Relaxed crystal structures

(ClO2)BF4 (Cc), relaxed in r2SCAN+D4:
{"group": "Cc", "cell": {"a": 5.279, "b": 8.37, "c": 9.462, "beta": 100.49}, "sites": [["B", "4a", 0, 0.0743, 0], ["Cl", "4a", 0.004, 0.4301, 0.2358], ["O", "4a", 0.4283, 0.2092, 0.8016], ["O", "4a", 0.4538, 0.0795, 0.2946], ["F", "4a", 0.1413, 0.2083, 0.0482], ["F", "4a", 0.1452, 0.0653, 0.5472], ["F", "4a", 0.2665, 0.4294, 0.5469], ["F", "4a", 0.4507, 0.4292, 0.3467]]}

NOClF4 (I4/m), relaxed in r2SCAN+D4:
{"group": "I4/m", "cell": {"a": 6.125, "c": 10.376}, "sites": [["N", "4e", 0, 0, 0.1767], ["O", "4e", 0, 0, 0.2804], ["Cl", "4c", 0, 0.5, 0], ["F", "16i", 0.1385, 0.6576, 0.123]]}

NOClF2 (P21/m), relaxed in r2SCAN+D4:
{"group": "P2_1/m", "cell": {"a": 4.14, "b": 7.583, "c": 5.152, "beta": 93.38}, "sites": [["Cl", "2a", 0, 0, 0], ["F", "4f", 0.258, 0.0442, 0.2948], ["N", "2e", 0.655, 0.25, 0.2549], ["O", "2e", 0.7852, 0.25, 0.4436]]}

SO3ClF (P21), relaxed in r2SCAN+D4:
{"group": "P2_1", "cell": {"a": 4.76, "b": 8.224, "c": 5.568, "beta": 108.33}, "sites": [["S", "2a", 0.6588, 0, 0.7879], ["O", "2a", 0.8889, -0.0401, 1.0574], ["Cl", "2a", 0.1588, 0.1053, 0.1664], ["O", "2a", 0.4748, 0.86, 0.7334], ["F", "2a", 0.8664, -0.0093, 0.6217], ["O", "2a", 0.55, 0.1606, 0.7694]]}

VClOF6 (Pm), relaxed in r2SCAN+D4:
{"group": "Pm", "cell": {"a": 6.028, "b": 5.443, "c": 4.125, "beta": 92.14}, "sites": [["V", "1a", 0, 0, 0], ["O", "1a", 0.014, 0, 0.3819], ["F", "2c", 0.2284, 0.225, 0.9071], ["F", "2c", 0.8125, 0.2347, 0.9026], ["Cl", "1b", 0.3884, 0.5, 0.1898], ["F", "2c", 0.5115, 0.2839, 0.3947]]}

(NO2)ClF4 (I4/mcm), relaxed in r2SCAN+D4:
{"group": "I4/mcm", "cell": {"a": 6.691, "c": 10.005}, "sites": [["N", "4a", 0, 0, 0.25], ["O", "8f", 0, 0, 0.1388], ["Cl", "4d", 0, 0.5, 0], ["F", "16l", 0.1365, 0.6365, 0.1276]]}

NOClF4 (I4cm), relaxed in r2SCAN+D4:
{"group": "I4cm", "cell": {"a": 6.032, "c": 10.746}, "sites": [["N", "4a", 0, 0, 0.184], ["O", "4a", 0, 0, 0.2842], ["Cl", "4b", 0.5, 0, 0.0147], ["F", "8c", 0.159, 0.659, 0.1385], ["F", "8c", 0.1437, 0.6437, 0.9005]]}

(NO2)ClF4 (C2/m), relaxed in r2SCAN+D4:
{"group": "C2/m", "cell": {"a": 6.352, "b": 6.246, "c": 5.569, "beta": 97.84}, "sites": [["N", "2a", 0, 0, 0], ["Cl", "2d", 0, 0.5, 0.5], ["O", "4i", 0.1749, 0, 0.9943], ["F", "8j", 0.0644, 0.296, 0.2911]]}

NOClF4 (Cm), relaxed in r2SCAN+D4:
{"group": "Cm", "cell": {"a": 6.408, "b": 5.778, "c": 5.647, "beta": 98.16}, "sites": [["N", "2a", 0.055, 0, 0], ["O", "2a", 0.2253, 0, 1.0296], ["Cl", "2a", 0.0205, 0.5, 0.5498], ["F", "4b", 0.0815, 0.2882, 0.3522], ["F", "4b", 0.9438, 0.2685, 0.7565]]}
